Relaxed structures: Fe7Al2

Hydrostatic pressure was applied to Fe7Al2. The atoms and the lattice relaxed at each pressure.

Fe7Al2 (P-3m1), spin-polarized, relaxed in r2SCAN+rVV10 (our DFT code):
{"group": "P-3m1", "cell": {"a": 4.083, "c": 7.433}, "sites": [["Al", "2d", "1/3", "2/3", 0.7706], ["Fe", "1a", 0, 0, 0], ["Fe", "2c", 0, 0, 0.3397], ["Fe", "2d", "1/3", "2/3", 0.1058], ["Fe", "2d", "1/3", "2/3", 0.4317]]}

Fe7Al2 (P-3m1), spin-polarized, relaxed in SCAN+rVV10 (VASP):
{"group": "P-3m1", "cell": {"a": 4.069, "c": 7.409}, "sites": [["Al", "2d", "1/3", "2/3", 0.7705], ["Fe", "1a", 0, 0, 0], ["Fe", "2c", 0, 0, 0.3412], ["Fe", "2d", "1/3", "2/3", 0.1057], ["Fe", "2d", "1/3", "2/3", 0.4311]]}

Fe7Al2 (P-3m1), at 3 GPa, spin-polarized, relaxed in r2SCAN (our DFT code):
{"group": "P-3m1", "cell": {"a": 4.07, "c": 7.412}, "sites": [["Al", "2d", "1/3", "2/3", 0.7707], ["Fe", "1a", 0, 0, 0], ["Fe", "2c", 0, 0, 0.3396], ["Fe", "2d", "1/3", "2/3", 0.1056], ["Fe", "2d", "1/3", "2/3", 0.4317]]}

Fe7Al2 (P-3m1), at 3 GPa, spin-polarized, relaxed in PBEsol (our DFT code):
{"group": "P-3m1", "cell": {"a": 3.982, "c": 7.289}, "sites": [["Al", "2d", "1/3", "2/3", 0.7752], ["Fe", "1a", 0, 0, 0], ["Fe", "2c", 0, 0, 0.3406], ["Fe", "2d", "1/3", "2/3", 0.1084], ["Fe", "2d", "1/3", "2/3", 0.4344]]}

Fe7Al2 (P-3m1), at 3 GPa, spin-polarized, relaxed in r2SCAN+rVV10 (our DFT code):
{"group": "P-3m1", "cell": {"a": 4.058, "c": 7.392}, "sites": [["Al", "2d", "1/3", "2/3", 0.7708], ["Fe", "1a", 0, 0, 0], ["Fe", "2c", 0, 0, 0.3396], ["Fe", "2d", "1/3", "2/3", 0.1055], ["Fe", "2d", "1/3", "2/3", 0.4318]]}

Fe7Al2 (P-3m1), at 3 GPa, spin-polarized, relaxed in HSE06 (our DFT code):
{"group": "P-3m1", "cell": {"a": 4.152, "c": 7.493}, "sites": [["Al", "2d", "1/3", "2/3", 0.7813], ["Fe", "1a", 0, 0, 0], ["Fe", "2c", 0, 0, 0.3406], ["Fe", "2d", "1/3", "2/3", 0.112], ["Fe", "2d", "1/3", "2/3", 0.4354]]}

Fe7Al2 (P-3m1), at 6 GPa, spin-polarized, relaxed in r2SCAN (our DFT code):
{"group": "P-3m1", "cell": {"a": 4.047, "c": 7.374}, "sites": [["Al", "2d", "1/3", "2/3", 0.7709], ["Fe", "1a", 0, 0, 0], ["Fe", "2c", 0, 0, 0.3394], ["Fe", "2d", "1/3", "2/3", 0.1054], ["Fe", "2d", "1/3", "2/3", 0.4318]]}

Fe7Al2 (P-3m1), at 6 GPa, spin-polarized, relaxed in PBEsol (our DFT code):
{"group": "P-3m1", "cell": {"a": 3.959, "c": 7.249}, "sites": [["Al", "2d", "1/3", "2/3", 0.7757], ["Fe", "1a", 0, 0, 0], ["Fe", "2c", 0, 0, 0.3403], ["Fe", "2d", "1/3", "2/3", 0.1087], ["Fe", "2d", "1/3", "2/3", 0.4351]]}

Fe7Al2 (P-3m1), at 6 GPa, spin-polarized, relaxed in r2SCAN+rVV10 (our DFT code):
{"group": "P-3m1", "cell": {"a": 4.036, "c": 7.355}, "sites": [["Al", "2d", "1/3", "2/3", 0.7709], ["Fe", "1a", 0, 0, 0], ["Fe", "2c", 0, 0, 0.3394], ["Fe", "2d", "1/3", "2/3", 0.1054], ["Fe", "2d", "1/3", "2/3", 0.432]]}

Fe7Al2 (P-3m1), at 9 GPa, spin-polarized, relaxed in r2SCAN (our DFT code):
{"group": "P-3m1", "cell": {"a": 4.027, "c": 7.338}, "sites": [["Al", "2d", "1/3", "2/3", 0.7711], ["Fe", "1a", 0, 0, 0], ["Fe", "2c", 0, 0, 0.3393], ["Fe", "2d", "1/3", "2/3", 0.1054], ["Fe", "2d", "1/3", "2/3", 0.432]]}

Fe7Al2 (P-3m1), at 9 GPa, spin-polarized, relaxed in PBEsol (our DFT code):
{"group": "P-3m1", "cell": {"a": 3.939, "c": 7.214}, "sites": [["Al", "2d", "1/3", "2/3", 0.7761], ["Fe", "1a", 0, 0, 0], ["Fe", "2c", 0, 0, 0.3401], ["Fe", "2d", "1/3", "2/3", 0.109], ["Fe", "2d", "1/3", "2/3", 0.4357]]}

Fe7Al2 (P-3m1), at 9 GPa, spin-polarized, relaxed in r2SCAN+rVV10 (our DFT code):
{"group": "P-3m1", "cell": {"a": 4.016, "c": 7.319}, "sites": [["Al", "2d", "1/3", "2/3", 0.7712], ["Fe", "1a", 0, 0, 0], ["Fe", "2c", 0, 0, 0.3392], ["Fe", "2d", "1/3", "2/3", 0.1055], ["Fe", "2d", "1/3", "2/3", 0.4322]]}

Fe7Al2 (P-3m1), at 9 GPa, spin-polarized, relaxed in SCAN+rVV10 (VASP):
{"group": "P-3m1", "cell": {"a": 4.004, "c": 7.295}, "sites": [["Al", "2d", "1/3", "2/3", 0.7708], ["Fe", "1a", 0, 0, 0], ["Fe", "2c", 0, 0, 0.3394], ["Fe", "2d", "1/3", "2/3", 0.1044], ["Fe", "2d", "1/3", "2/3", 0.4313]]}

Fe7Al2 (P-3m1), at 9 GPa, spin-polarized, relaxed in HSE06 (our DFT code):
{"group": "P-3m1", "cell": {"a": 4.089, "c": 7.38}, "sites": [["Al", "2d", "1/3", "2/3", 0.7705], ["Fe", "1a", 0, 0, 0], ["Fe", "2c", 0, 0, 0.3392], ["Fe", "2d", "1/3", "2/3", 0.1079], ["Fe", "2d", "1/3", "2/3", 0.4311]]}
